Relaxed structures: amorphous SiO2/HfO2 with an oxide layer of 75% Ra and 25% Ca

Each slab has the added oxide between SiO2 below and HfO2 above. Learned potentials melted, quenched and relaxed it. DFT then relaxed only its middle, for up to 12 steps.

A slab (Ca2Hf24O104Ra6Si24), relaxed in r2SCAN:
160
Lattice="10.5 0 0 0 10.5 0 0 0 30" pbc="T T F"
O 0.461 9.756 5.338
O 0.655 1.933 5.444
O 9.621 7.134 5.533
O 3.019 0.403 5.771
O 9.746 4.379 5.837
Si 1.363 0.512 5.947
Si 9.87 8.713 6.032
O 8.379 9.39 6.021
Si 10.28 2.947 6.428
Si 9.252 5.818 6.481
O 5.738 10.232 6.451
Si 4.124 10.233 6.828
O 7.651 5.815 6.886
O 3.642 8.702 6.889
O 8.962 2.128 6.966
O 4.944 6.432 6.965
Si 7.14 9.61 7.079
O 2.16 6.698 7.428
O 0.056 8.493 7.484
O 1.25 0.537 7.564
Si 3.674 7.267 7.6
O 0.745 3.134 7.744
Si 6.43 6.566 7.679
O 6.796 8.162 7.742
O 10.139 5.967 7.837
Si 0.728 7.141 8.08
O 7.773 0.113 8.192
O 4.055 0.388 8.322
Si 8.644 1.46 8.418
Si 0.999 1.764 8.601
O 10.059 1.282 9.221
O 6.143 5.999 9.201
O 3.961 7.389 9.195
O 7.934 2.582 9.426
O 0.967 7.232 9.627
O 2.17 1.679 9.681
Si 3.435 0.629 9.795
Si 5.185 6.927 10.149
O 6.093 8.225 10.607
O 3.122 9.73 10.55
O 4.436 1.464 10.753
Si 8.016 3.086 10.986
Si 0.869 6.621 11.096
O 7.093 4.444 11.252
O 1.12 5.006 11.252
O 0.741 9.462 11.324
O 4.658 6.123 11.434
O 9.478 3.566 11.543
O 8.571 9.333 11.559
O 9.924 6.934 11.712
O 7.409 1.824 11.822
O 2.121 7.403 11.815
Si 7.098 8.65 11.798
Si 2.269 9.059 11.776
O 3.914 3.673 12.104
Si 4.007 2.081 12.19
Si 10.004 9.629 12.319
Si 0.206 4.269 12.398
O 7.314 7.122 12.542
Si 7.003 5.391 12.569
O 6.376 9.835 12.647
O 2.609 1.427 12.729
Si 4.212 5.15 12.719
O 10.308 0.672 12.87
Si 6.697 0.94 12.99
O 5.187 1.589 13.214
O 0.804 3.057 13.265
O 2.702 9.348 13.277
O 5.694 5.083 13.45
Si 1.131 1.494 13.457
O 8.188 5.018 13.562
O 0.187 5.372 13.647
Hf 9.277 6.751 13.673
O 10.004 8.76 13.712
O 3.193 5.638 13.788
O 7.509 1.035 14.34
Ca 2.08 7.381 14.308
O 1.159 1.168 15.032
Ca 9.414 0.193 15.223
Ra 3.887 0.422 15.474
O 8.521 7.133 15.47
Ra 7.307 3.488 15.693
O 4.726 3.022 16.086
O 3.223 7.996 16.218
O 0.726 6.52 16.269
Ra 1.14 3.647 16.549
Ra 5.944 7.479 16.649
O 8.737 1.563 16.823
O 5.925 10.099 16.908
Hf 9.575 7.499 17.146
O 8.903 9.401 17.198
Hf 2.332 6.935 17.555
Hf 7.415 0.419 17.773
Hf 4.737 3.515 17.945
O 3.062 5.025 17.998
O 6.038 5.177 18.074
O 8.401 6.497 18.242
O 6.476 2.282 18.41
O 3.386 2.05 18.533
O 0.768 7.912 18.523
O 0.194 2.832 18.837
Ra 0.411 0.334 18.953
O 3.602 7.31 19.045
O 6.663 8.021 19.478
O 10.465 5.436 19.691
Hf 7.054 5.855 19.694
O 7.309 0.162 19.792
O 4.723 3.958 20.072
O 7.996 4.129 20.196
Hf 3.519 5.641 20.241
O 9.61 9.065 20.248
Ra 4.217 9.408 20.346
Hf 7.095 2.297 20.422
Hf 0.087 7.236 20.395
Hf 3.337 2.473 20.514
Hf 10.365 3.65 20.483
O 2.069 4.032 20.678
Hf 7.77 8.898 20.765
O 1.991 1.087 21.001
O 5.248 1.471 21.035
O 8.962 1.791 20.98
O 5.328 6.337 20.974
O 1.938 6.78 21.046
O 8.608 6.841 21.028
O 0.102 2.74 22.642
O 3.599 2.741 22.639
O 7.101 2.742 22.64
O 0.104 7.993 22.636
O 3.602 7.991 22.637
O 7.104 7.993 22.636
O 0.101 0.213 22.836
O 3.601 0.214 22.832
O 7.103 0.216 22.834
O 0.098 5.465 22.836
O 3.602 5.465 22.835
O 7.099 5.464 22.834
Hf 1.851 1.328 23.124
Hf 5.352 1.329 23.121
Hf 8.853 1.33 23.125
Hf 1.85 6.578 23.12
Hf 5.351 6.58 23.121
Hf 8.849 6.578 23.122
Hf 0.1 3.992 24.226
Hf 3.6 3.992 24.224
Hf 7.098 3.992 24.224
Hf 0.101 9.24 24.223
Hf 3.601 9.242 24.222
Hf 7.102 9.243 24.222
O 1.851 2.696 24.596
O 5.35 2.696 24.594
O 8.852 2.697 24.597
O 1.85 5.138 24.647
O 5.35 5.138 24.649
O 1.85 7.947 24.591
O 5.353 7.948 24.592
O 8.851 7.947 24.593
O 1.852 10.388 24.649
O 5.351 10.388 24.646
O 8.847 5.138 24.65
O 8.85 10.389 24.651

A slab (Ca2Hf24O104Ra6Si24), relaxed in r2SCAN:
160
Lattice="10.5 0 0 0 10.5 0 0 0 30" pbc="T T F"
O 3.448 8.718 5.34
O 0.634 7.739 5.495
O 6.03 9.548 5.47
O 8.596 8.468 5.829
O 4.009 0.845 5.937
O 7.993 0.663 6.102
Si 2.166 7.961 6.066
Si 4.506 9.771 6.052
O 9.42 3.087 6.22
Si 7.485 9.611 6.243
O 9.349 5.873 6.312
O 2.666 6.396 6.293
O 3.148 3.468 6.404
Si 9.773 7.464 6.385
O 10.472 0.589 6.486
Si 9.185 1.55 6.78
Si 3.411 1.947 6.999
Si 9.834 4.478 7.026
Si 2.521 4.906 7
O 0.948 4.583 7.174
O 1.863 9.152 7.181
Si 1.078 0.036 7.542
O 4.611 9.432 7.649
O 2.069 1.305 7.657
O 7.209 9.273 7.806
O 10.144 7.732 7.961
O 4.399 2.02 8.297
O 8.902 1.745 8.38
O 3.348 5.159 8.358
O 9.188 4.302 8.514
Si 5.838 8.989 8.604
O 0.243 10.16 8.882
O 5.655 7.423 8.992
Si 10.113 8.713 9.293
Si 8.807 3.019 9.364
O 7.28 3.149 9.821
Si 4.071 2.178 9.924
Si 3.184 5 9.91
O 8.707 9.111 10.005
O 6.122 9.787 9.981
O 1.605 4.752 10.111
O 4.05 3.731 10.366
O 0.509 7.899 10.375
O 9.893 3.1 10.57
O 3.87 6.243 10.64
Si 5.441 6.831 10.622
O 2.724 1.575 10.661
O 5.31 1.564 10.723
Si 7.525 9.909 10.793
Si 6.733 2.24 11.041
O 7.777 0.992 11.086
Si 0.45 4.2 11.113
O 6.504 5.629 11.075
O 10.277 5.57 11.637
Si 0.333 7.115 11.8
O 5.398 7.886 11.785
Si 2.315 2.078 12.226
O 1.297 3.389 12.23
O 6.625 3.22 12.299
O 7.463 9.28 12.286
Si 6.639 4.843 12.54
O 9.627 7.853 12.607
Ra 3.435 9.301 12.558
O 1.639 7.146 12.708
O 1.414 0.849 12.805
O 3.528 2.412 13.15
O 9.575 10.489 13.126
Si 8.778 9.1 13.215
O 8.013 5.053 13.446
O 5.539 5.416 13.54
Ra 3.102 4.995 13.703
Si 0.315 0.576 13.981
Ca 6.39 7.465 14.3
O 8.358 8.726 14.694
O 4.611 8.732 14.759
O 10.318 1.751 14.921
O 0.952 9.847 14.888
Si 8.024 4.505 15.032
Ra 10.47 6.939 15.194
O 7.075 3.278 15.436
O 9.571 4.307 15.41
O 7.533 5.813 15.934
O 1.573 4.809 16.008
Ra 7.614 0.725 16.305
O 4.247 6.332 16.417
Hf 0.27 3.097 16.515
O 6.539 8.211 16.643
Hf 4.505 8.438 16.679
Hf 1.64 10.062 16.738
O 1.787 1.691 16.767
Ca 5.669 4.403 16.835
O 3.65 10.435 16.827
O 2.344 8.13 16.976
Hf 2.656 5.673 17.373
O 9.496 1.988 17.688
O 9.738 6.73 17.712
Hf 7.692 6.969 17.712
Hf 3.636 1.788 17.765
O 3.543 3.909 17.77
O 5.659 2.108 18.192
O 0.27 9.765 18.185
O 0.254 4.042 18.372
O 6.142 5.874 18.405
O 4.999 9.091 18.674
O 7.909 8.636 19.007
O 1.92 6.2 19.164
O 2.881 1.358 19.391
Hf 10.376 5.953 19.47
Hf 9.706 2.601 19.607
Hf 9.583 9.584 19.741
O 7.741 0.494 19.823
O 7.924 3.356 19.818
O 8.348 6.094 19.754
Hf 6.401 2.097 20.083
Ra 2.637 9.044 20.053
Hf 6.293 9.333 20.081
Hf 6.562 5.635 20.322
Ra 2.674 3.822 20.493
O 10.407 7.86 20.524
O 10.314 0.768 20.598
O 5.433 3.957 20.712
O 5.296 0.496 20.787
O 10.45 4.173 20.756
O 5.634 7.456 20.762
O 1.397 2.325 22.4
O 6.647 2.315 22.401
O 1.399 5.813 22.395
O 6.649 5.817 22.398
O 1.399 9.316 22.399
O 6.65 9.311 22.4
O 4.122 2.314 22.594
O 9.37 2.319 22.591
O 4.124 5.814 22.591
O 9.373 5.817 22.588
O 4.123 9.313 22.591
O 9.375 9.32 22.594
Hf 5.238 0.564 22.885
Hf 10.487 0.57 22.884
Hf 5.239 4.066 22.884
Hf 10.49 4.068 22.881
Hf 5.242 7.564 22.884
Hf 10.49 7.566 22.879
Hf 2.653 2.316 23.982
Hf 7.904 2.316 23.984
Hf 2.654 5.814 23.98
Hf 7.907 5.815 23.981
Hf 2.655 9.313 23.982
Hf 7.905 9.314 23.983
O 1.361 0.571 24.353
O 3.801 0.562 24.407
O 6.61 0.565 24.354
O 9.051 0.567 24.409
O 1.362 4.072 24.357
O 3.804 4.064 24.408
O 6.613 4.069 24.354
O 9.054 4.066 24.407
O 1.363 7.565 24.351
O 3.803 7.564 24.408
O 6.614 7.566 24.358
O 9.055 7.565 24.404

A slab (Ca2Hf24O104Ra6Si24), relaxed in r2SCAN:
160
Lattice="10.5 0 0 0 10.5 0 0 0 30" pbc="T T F"
O 0.962 0.732 5.43
O 6.463 9.793 5.376
O 8.982 10.395 5.437
O 8.366 7.775 5.614
O 3.79 0.089 5.658
O 9.45 2.54 5.678
O 7.145 3.904 5.757
Si 9.97 1.032 6.037
O 9.337 5.275 5.987
Si 7.912 9.303 5.955
O 4.889 5.607 6.06
O 4.597 8.189 6.104
Si 5.062 9.721 6.214
Si 2.286 0.317 6.294
O 4.737 3.018 6.3
Si 8.681 3.822 6.325
Si 5.747 4.28 6.492
Si 9.066 6.73 6.669
Si 4.341 6.861 6.965
O 0.046 7.358 6.999
O 1.889 9.407 7.005
O 2.49 1.681 7.167
O 2.732 6.909 7.31
Si 3.699 2.698 7.49
Si 1.471 7.931 7.563
O 7.829 9.237 7.589
O 9.979 0.842 7.653
O 5.452 10.163 7.753
O 8.748 3.639 7.945
O 8.011 6.479 7.929
O 3.157 4.156 8.03
O 6.177 4.528 8.043
O 5.326 6.929 8.275
Si 6.609 5.971 8.649
Si 6.807 9.943 8.643
O 4.516 2.015 8.709
O 0.675 4.201 8.669
O 7.572 0.888 8.982
Si 9.237 0.885 9.106
Si 9.742 3.812 9.239
O 1.516 8.026 9.184
Si 2.143 4.135 9.287
O 9.55 2.307 9.878
O 9.618 10.07 9.915
O 2.325 2.71 10.04
Ca 6.681 3.298 9.956
O 6.468 9.184 9.991
O 6.848 5.461 10.114
Si 3.817 2.055 10.27
O 9.358 4.919 10.326
O 2.318 5.373 10.255
O 3.859 8.77 10.322
Si 2.302 8.416 10.558
O 4.649 3.318 11.021
O 9.821 7.619 10.952
Si 5.319 8.68 11.042
O 3.887 0.758 11.091
Si 10.168 9.221 11.21
O 1.3 9.534 11.193
O 5.626 7.139 11.371
Si 9.537 6.101 11.492
Si 2.019 5.777 11.807
O 2.345 7.346 11.784
O 0.442 5.576 12.195
O 8.151 6.086 12.335
Si 6.516 6.295 12.445
O 5.545 9.443 12.453
Si 4.426 3.942 12.589
O 9.572 9.778 12.55
O 3.083 4.925 12.663
O 5.789 4.858 12.732
Ra 3.059 0.275 13.552
O 4.216 2.832 13.674
O 6.313 7.23 13.795
Si 6.015 8.87 13.96
O 7.366 9.511 14.531
Hf 9.465 9.526 14.561
O 9.653 7.505 14.75
O 4.805 9.253 14.907
O 0.98 9.462 15.158
O 9.448 0.884 15.319
O 2.372 6.848 15.777
Ra 3.428 4.502 16.099
Hf 0.62 7.476 16.171
Ra 7.663 6.817 16.497
Ra 7.29 1.004 16.656
Ca 0.421 0.29 16.835
O 4.718 2.113 17.006
O 9.116 9.071 16.951
O 10.346 5.818 17.156
Ra 3.642 8.854 17.233
O 5.29 5.773 17.428
O 0.959 8.573 17.855
O 9.023 0.452 18.831
O 1.089 0.712 18.911
Hf 4.452 2.252 18.898
O 0.854 3.605 19.028
O 8.784 3.671 18.958
O 3.579 4.076 19.012
Hf 10.102 5.269 19.033
O 8.959 7.101 19.014
Hf 9.814 9.055 19.022
O 3.252 7.173 19.063
O 3.802 0.368 19.151
Hf 4.803 5.957 19.298
O 6.095 7.676 19.514
Hf 10.15 2.014 19.649
O 6.279 2.383 19.613
O 1.029 5.767 20.365
Hf 2.268 0.317 20.545
O 6.347 5.288 20.456
O 0.92 9.036 20.45
Ra 6.288 10.287 20.535
Hf 7.533 3.663 20.581
Hf 2.216 3.887 20.611
Hf 7.659 7.045 20.586
Hf 2.183 7.458 20.679
O 8.608 8.844 20.899
O 3.527 2.163 20.981
O 8.854 5.373 21.014
O 1.027 2.045 21.074
O 8.751 2.115 21.131
O 3.496 5.555 21.136
O 3.463 9.083 21.153
O 2.306 0.277 22.745
O 7.559 0.283 22.731
O 7.559 3.779 22.731
O 2.309 7.265 22.745
O 7.562 7.277 22.729
O 2.307 3.767 22.752
O 4.83 0.279 22.929
O 10.084 0.279 22.941
O 4.832 3.777 22.934
O 10.085 3.777 22.944
O 4.833 7.275 22.925
O 10.088 7.28 22.936
Hf 3.712 2.027 23.231
Hf 8.969 2.029 23.223
Hf 3.715 5.525 23.23
Hf 8.97 5.529 23.219
Hf 3.716 9.025 23.222
Hf 8.971 9.029 23.22
Hf 1.052 0.275 24.332
Hf 6.3 0.28 24.314
Hf 1.05 3.774 24.336
Hf 6.304 3.78 24.316
Hf 1.052 7.274 24.33
Hf 6.303 7.279 24.311
O 2.343 2.019 24.709
O 7.591 2.033 24.688
O 2.342 5.524 24.704
O 7.591 5.533 24.683
O 2.343 9.02 24.693
O 5.152 9.029 24.744
O 7.591 9.03 24.681
O 5.152 2.029 24.75
O 10.4 2.026 24.76
O 5.152 5.532 24.75
O 10.399 5.529 24.756
O 10.401 9.027 24.757

A slab (Ca2Hf24O104Ra6Si24), relaxed in r2SCAN:
160
Lattice="10.5 0 0 0 10.5 0 0 0 30" pbc="T T F"
O 3.967 4.629 5.266
O 3.258 1.998 5.501
O 1.226 3.705 5.557
O 4.621 7.228 5.599
Si 2.859 3.557 5.861
O 6.643 5.344 5.929
Si 5.016 5.669 6.013
O 9.648 1.973 6.33
O 9.304 4.615 6.309
O 6.356 9.007 6.263
O 3.869 9.921 6.318
O 8.404 7.239 6.367
Si 10.417 3.417 6.54
Si 4.815 8.59 6.533
O 8.76 9.915 6.49
Si 3.644 0.997 6.748
Si 8.084 5.656 6.694
Si 7.81 8.662 6.895
Si 8.967 0.831 7.278
O 5.014 1.647 7.337
O 2.965 3.715 7.472
O 4.716 5.544 7.591
O 7.546 1.38 7.836
O 2.458 1.23 7.89
O 0.539 3.223 8.059
O 4.599 8.04 8.062
O 2.336 6.853 8.246
O 8.011 5.58 8.322
Si 2.073 2.758 8.425
Si 6.07 1.26 8.484
Si 3.93 6.607 8.489
O 7.625 8.585 8.529
O 9.85 0.458 8.573
O 5.637 10.237 8.852
O 10.43 6.488 9.046
O 0.984 8.976 9.138
Si 1.199 7.377 9.292
Si 9.021 5.85 9.564
O 6.089 2.348 9.689
Si 6.624 9.158 9.727
Si 0.162 10.248 9.779
O 2.444 2.951 9.947
Ca 3.497 9.45 9.947
O 3.986 6.075 10.009
O 9.514 4.527 10.328
O 1.255 0.729 10.431
O 8.143 6.767 10.585
O 5.485 8.329 10.587
O 3.814 0.777 10.799
O 1.824 7.243 10.781
Si 2.529 1.651 10.943
O 6.471 4.769 10.895
O 7.466 9.868 10.867
O 9.924 9.537 10.992
Si 6.498 3.143 11.057
Si 3.025 6.248 11.331
O 8.098 2.801 11.48
Si 7.31 5.924 11.732
Si 9.215 3.967 11.848
O 2.404 4.924 11.95
Si 8.658 9.708 12.018
O 3.811 7.229 12.322
Si 5.267 8.025 12.307
O 2.32 2.257 12.414
O 5.719 2.648 12.357
O 0.13 3.646 12.519
O 8.433 5.169 12.615
O 6.35 6.851 12.592
O 8.693 0.567 12.804
Si 1.725 3.729 12.894
O 8.678 8.461 13.024
O 5.157 9.319 13.145
Hf 7.256 1.772 13.505
Ra 1.493 9.256 14.306
O 8.238 3.016 14.438
O 2.161 3.826 14.389
Ca 3.908 2.075 14.49
Si 8.552 8.545 14.752
O 5.997 1.188 14.873
O 6.99 8.758 15.09
O 3.444 0.142 15.163
O 9.498 9.752 15.267
O 8.974 7.12 15.367
Hf 5.21 9.677 15.56
Ra 0.266 5.247 16.013
O 4.353 7.936 16.139
O 1.411 7.731 16.197
Ra 7.958 1.83 16.887
Ra 6.886 6.454 16.913
O 5.972 10.215 17.305
O 8.74 4.549 17.391
Hf 2.852 7.393 17.478
O 2.615 5.478 17.744
Ra 9.818 9.189 17.98
O 1.447 8.077 18.907
O 4.063 8.336 18.911
O 7.379 8.377 18.861
O 0.962 0.337 19.026
O 7.662 2.851 19.117
O 0.407 3.077 19.064
O 4.036 0.443 19.211
O 3.802 3.377 19.232
Hf 5.657 9.579 19.229
Hf 9.073 4.341 19.349
Hf 2.011 4.304 19.428
O 0.109 5.701 19.435
Hf 2.485 9.784 19.742
O 7.687 5.753 19.921
O 6.134 0.584 20.448
O 9.225 0.683 20.465
Hf 0.517 1.646 20.623
Hf 4.088 1.961 20.635
Ra 4.903 5.705 20.703
O 2.363 5.754 20.728
Hf 0.924 7.097 20.724
Hf 7.755 7.549 20.675
Hf 7.628 1.833 20.804
O 2.357 0.703 21.128
O 9.576 8.165 21.055
O 5.987 8.383 21.097
O 2.226 3.139 21.159
O 9.341 3.232 21.197
O 5.786 3.096 21.261
O 2.266 8.496 21.271
O 0.624 1.917 22.855
O 4.128 1.917 22.859
O 7.625 1.919 22.858
O 0.626 7.166 22.855
O 4.128 7.167 22.858
O 7.621 7.168 22.86
O 0.626 9.694 23.05
O 7.624 9.696 23.049
O 0.628 4.442 23.05
O 4.129 4.444 23.05
O 7.623 4.445 23.052
O 4.129 9.694 23.051
Hf 2.378 3.328 23.338
Hf 5.876 3.327 23.342
Hf 9.375 3.328 23.339
Hf 2.376 8.579 23.337
Hf 5.877 8.577 23.34
Hf 9.375 8.579 23.339
Hf 0.627 0.666 24.439
Hf 4.129 0.663 24.442
Hf 7.627 0.664 24.442
Hf 0.628 5.914 24.438
Hf 4.128 5.914 24.441
Hf 7.625 5.913 24.443
O 2.373 1.959 24.812
O 5.88 1.958 24.818
O 9.378 1.958 24.814
O 2.374 7.208 24.808
O 5.876 7.207 24.816
O 9.378 7.205 24.809
O 2.379 4.766 24.865
O 5.875 4.763 24.873
O 9.376 4.764 24.865
O 2.379 10.018 24.863
O 5.877 10.015 24.869
O 9.375 10.016 24.865

A slab (Ca2Hf24O104Ra6Si24), relaxed in r2SCAN:
160
Lattice="10.5 0 0 0 10.5 0 0 0 30" pbc="T T F"
O 2.502 4.258 5.166
O 5.231 5.897 5.388
O 10.445 3.09 5.584
Si 3.899 4.96 5.816
O 7.493 2.953 6.01
O 7.966 6.501 6.045
O 4.702 3.563 6.143
Si 1.437 3.488 6.179
Si 9.06 3.06 6.525
Si 6.396 6.218 6.532
O 0.376 6.528 6.558
O 2.119 2.193 6.843
O 3.147 6.063 6.788
Si 6.14 3.351 6.892
Si 9.309 6.097 6.928
O 9.16 4.525 7.169
O 5.918 7.503 7.388
O 1.319 4.409 7.539
O 6.425 4.864 7.469
Si 1.668 5.991 7.478
O 9.197 1.808 7.558
O 5.834 2.175 7.962
O 5.696 10.062 8.126
O 3.481 0.656 8.208
Si 2.323 1.757 8.396
O 9.209 6.753 8.376
Si 6.169 8.598 8.547
Si 5.029 0.92 8.626
O 7.749 8.847 8.739
O 0.892 1.212 8.917
Si 9.854 1.72 9.041
O 1.892 6.64 8.958
Si 8.713 7.783 9.437
O 2.908 2.753 9.567
O 9.769 3.197 9.646
O 5.451 8.297 9.972
O 9.991 8.577 9.992
O 9.266 0.642 10.159
O 5.038 1.347 10.216
Si 1.865 6.199 10.524
O 7.816 6.953 10.473
Si 4.09 2.637 10.703
O 0.634 5.18 10.8
O 3.284 5.525 10.754
O 5.046 3.916 10.857
Si 9.92 9.861 10.96
Si 10.101 3.962 11.057
O 8.626 4.584 11.42
O 3.507 9.37 11.388
O 1.62 7.503 11.471
Si 4.903 8.513 11.496
O 0.932 10.091 11.527
Si 4.62 5.387 11.748
Si 7.774 5.914 11.693
Si 2.069 8.959 11.986
O 6.316 5.459 12.115
O 4.585 7.079 12.139
O 3.576 2.328 12.227
O 10.421 2.898 12.173
O 8.886 9.436 12.155
Ra 7.274 2.029 12.298
O 5.918 9.345 12.472
O 8.467 6.735 12.897
O 3.961 4.808 13.151
Si 8.821 8.257 13.318
Ca 1.335 1.86 13.417
Si 4.094 3.228 13.636
O 2.115 9.092 13.612
O 10.274 8.1 13.95
O 5.622 3.074 14.058
Si 6.299 9.591 14.095
O 6.81 0.566 14.365
O 7.671 8.626 14.378
O 0.189 0.232 14.464
O 2.928 2.814 14.635
Si 0.772 9.218 14.572
Ra 5.768 6.213 14.982
O 5.267 8.923 15.121
O 10.19 2.438 16.145
O 0.931 9.032 16.131
Hf 0.025 0.627 16.603
Ra 6.975 2.413 16.655
O 4.704 5.022 16.929
Ra 3.357 9.106 17.049
Ca 6.927 9.286 17.144
Ra 2.432 3.405 17.209
O 8.764 0.19 17.459
O 6.451 7.105 17.576
O 5.554 0.511 17.654
O 1.689 0.832 17.662
Ra 9.001 5.902 18.514
Hf 5.231 5.866 18.639
O 3.532 7.184 19.017
O 6.73 4.536 19.094
O 0.702 4.477 19.173
O 0.578 7.209 19.215
O 3.635 1.875 19.337
O 3.599 4.626 19.393
O 7.124 9.639 19.379
O 0.177 9.828 19.371
O 3.625 9.877 19.509
Hf 8.863 0.393 19.553
O 7.403 1.828 19.611
Hf 5.359 0.647 19.659
Hf 1.846 0.682 19.784
O 10.303 1.819 19.769
Hf 2.036 5.982 19.812
O 5.567 7.314 20.559
O 8.848 7.424 20.681
Hf 6.965 3.492 20.829
Hf 0.221 8.427 20.825
Hf 3.713 3.272 20.909
Hf 0.277 3.429 20.858
Hf 3.807 8.406 20.873
Hf 7.167 8.43 20.982
O 5.41 2.117 21.084
O 1.922 2.174 21.133
O 8.894 4.234 21.195
O 2.058 7.354 21.273
O 5.365 4.603 21.425
O 1.922 4.677 21.425
O 5.413 9.816 21.373
O 1.848 9.871 21.362
O 8.885 9.944 21.366
O 0.158 3.433 23.024
O 3.655 3.433 23.025
O 7.157 3.435 23.024
O 0.159 8.683 23.026
O 3.656 8.683 23.027
O 7.16 8.684 23.027
O 0.162 0.709 23.22
O 3.661 0.709 23.221
O 7.162 0.71 23.218
O 0.164 5.96 23.221
O 3.662 5.959 23.221
O 7.163 5.962 23.218
Hf 1.912 4.845 23.511
Hf 5.412 4.846 23.508
Hf 8.912 4.847 23.508
Hf 1.911 10.095 23.512
Hf 5.411 10.097 23.51
Hf 8.911 10.096 23.511
Hf 0.162 2.182 24.608
Hf 3.662 2.182 24.609
Hf 7.163 2.183 24.607
Hf 0.164 7.431 24.611
Hf 3.664 7.43 24.611
Hf 7.163 7.431 24.61
O 1.912 1.034 25.035
O 5.413 1.035 25.034
O 8.912 1.034 25.034
O 1.908 3.475 24.983
O 5.409 3.476 24.98
O 8.909 3.476 24.98
O 1.915 6.283 25.036
O 5.415 6.284 25.034
O 8.913 6.285 25.034
O 1.909 8.725 24.986
O 5.41 8.726 24.982
O 8.912 8.726 24.984

A slab (Ca2Hf24O104Ra6Si24), relaxed in r2SCAN:
160
Lattice="10.5 0 0 0 10.5 0 0 0 30" pbc="T T F"
O 4.016 4.548 5.438
O 9.2 5.596 5.51
O 5.059 8.904 5.519
O 6.581 5.103 5.644
O 1.372 5.433 5.558
O 3.246 7.139 5.618
O 7.426 7.683 5.684
O 5.934 2.507 5.802
O 7.062 10.428 5.756
O 8.515 2.015 5.905
O 2.529 9.743 5.896
Si 2.9 5.617 6.026
O 0.161 3.307 6.078
Si 5.436 4.038 6.11
Si 7.759 6.128 6.093
O 0.315 0.647 6.208
Si 0.003 4.905 6.231
Si 3.629 8.592 6.19
Si 6.535 8.962 6.185
Si 7.073 1.446 6.336
Si 9.963 1.967 6.608
Si 1.467 10.311 6.981
O 5.168 4.098 7.725
O 2.956 5.472 7.651
O 7.894 6.068 7.703
O 0.84 8.974 7.7
O 10.377 5.223 7.83
O 3.792 8.636 7.825
O 6.391 8.9 7.824
O 7.075 1.338 7.954
O 2.117 0.875 8.055
O 9.82 1.981 8.228
O 5.305 6.587 8.184
Si 4.356 5.309 8.449
O 4.625 1.343 8.534
Si 5.158 8.145 8.567
Si 9.157 5.873 8.683
Si 0.041 8.816 9.109
Si 3.23 1.076 9.234
O 9.661 7.416 9.177
Si 6.25 1.403 9.407
O 9.678 10.159 9.404
Si 9.298 1.247 9.609
O 4.024 4.871 9.955
O 8.903 5.052 10.011
O 7.843 1.616 10.116
O 5.254 8.174 10.133
O 2.997 2.475 10.173
O 5.737 2.82 10.219
Ca 0.599 4.081 10.232
O 3.093 10.305 10.224
O 1.077 8.568 10.329
O 5.985 0.081 10.368
Si 4.289 3.403 10.652
O 10.213 1.964 10.793
O 7.764 8.575 11.042
Si 6.259 9.127 11.007
Si 2.224 9.358 11.203
Ca 7.267 4.459 11.688
O 0.326 5.913 11.756
Hf 9.269 7.357 11.786
O 3.075 8.258 11.987
O 4.497 3.749 12.209
O 1.457 10.323 12.219
Si 9.879 2.367 12.415
O 0.647 3.45 12.52
O 4.789 6.326 12.549
O 5.569 8.927 12.478
O 8.555 3.148 12.742
O 8.097 6.343 12.803
Si 4.356 7.871 12.938
O 9.881 8.823 13.02
Si 0.857 5.043 13.051
O 2.481 5.199 13.053
O 9.973 1.015 13.311
Si 4.089 4.994 13.258
Si 0.35 10.103 13.398
O 0.249 5.359 14.468
O 4.17 8.042 14.497
O 4.516 4.73 14.736
Ra 7.278 8.809 14.668
O 1.009 10.033 14.829
O 5.754 0.313 15.656
Ra 8.66 4.88 15.96
Ra 2.378 5.573 16.203
Ra 3.33 9.848 16.196
Ra 10.358 0.891 16.762
O 7.803 7.334 16.836
O 8.161 10.131 16.863
O 0.681 3.417 17.069
Hf 6.556 0.887 17.266
O 7.774 2.534 17.334
O 1.242 7.795 17.317
O 4.948 1.635 18.234
Hf 8.08 8.602 18.25
O 6.356 9.682 18.73
O 2.439 10.033 18.802
O 2.588 4.563 18.853
O 9.406 4.602 18.854
Hf 0.753 3.419 18.989
O 5.961 4.143 19.002
O 9.827 9.477 18.975
Hf 1.331 8.389 19.073
Hf 7.751 3.343 19.254
Hf 4.199 3.157 19.425
O 9.984 1.9 19.476
O 2.268 2.154 19.581
O 3.047 7.301 19.643
O 8.238 7.166 19.739
O 7.504 1.557 20.085
Ra 5.681 6.765 20.27
O 0.595 6.932 20.353
Hf 5.984 0.274 20.516
Hf 9.458 0.283 20.515
Hf 2.732 0.461 20.535
Hf 2.358 5.712 20.548
Hf 9.413 5.808 20.525
O 4.492 1.711 20.801
O 0.701 4.437 20.929
O 7.917 4.453 21.017
O 4.064 4.567 21.003
O 4.316 9.644 21.01
O 0.842 10.031 21.014
O 7.751 9.721 21.056
O 2.515 0.452 22.673
O 6.018 0.451 22.671
O 9.515 0.452 22.676
O 2.517 5.7 22.661
O 6.019 5.701 22.661
O 9.517 5.7 22.66
O 2.517 3.171 22.86
O 6.014 3.172 22.861
O 9.515 3.173 22.862
O 2.517 8.426 22.865
O 6.015 8.425 22.864
O 9.516 8.425 22.866
Hf 0.766 4.286 23.142
Hf 4.266 4.285 23.145
Hf 7.765 4.287 23.143
Hf 0.766 9.54 23.158
Hf 4.267 9.538 23.155
Hf 7.766 9.539 23.156
Hf 2.516 6.947 24.247
Hf 6.015 6.948 24.247
Hf 9.515 6.946 24.247
Hf 2.516 1.702 24.255
Hf 6.015 1.7 24.254
Hf 9.514 1.704 24.256
O 0.767 0.406 24.632
O 4.27 0.404 24.629
O 7.764 0.405 24.632
O 0.765 5.652 24.617
O 4.267 5.651 24.618
O 7.768 5.653 24.617
O 0.766 2.848 24.672
O 4.264 2.846 24.675
O 7.764 2.848 24.673
O 0.766 8.092 24.676
O 4.264 8.092 24.677
O 7.764 8.092 24.676
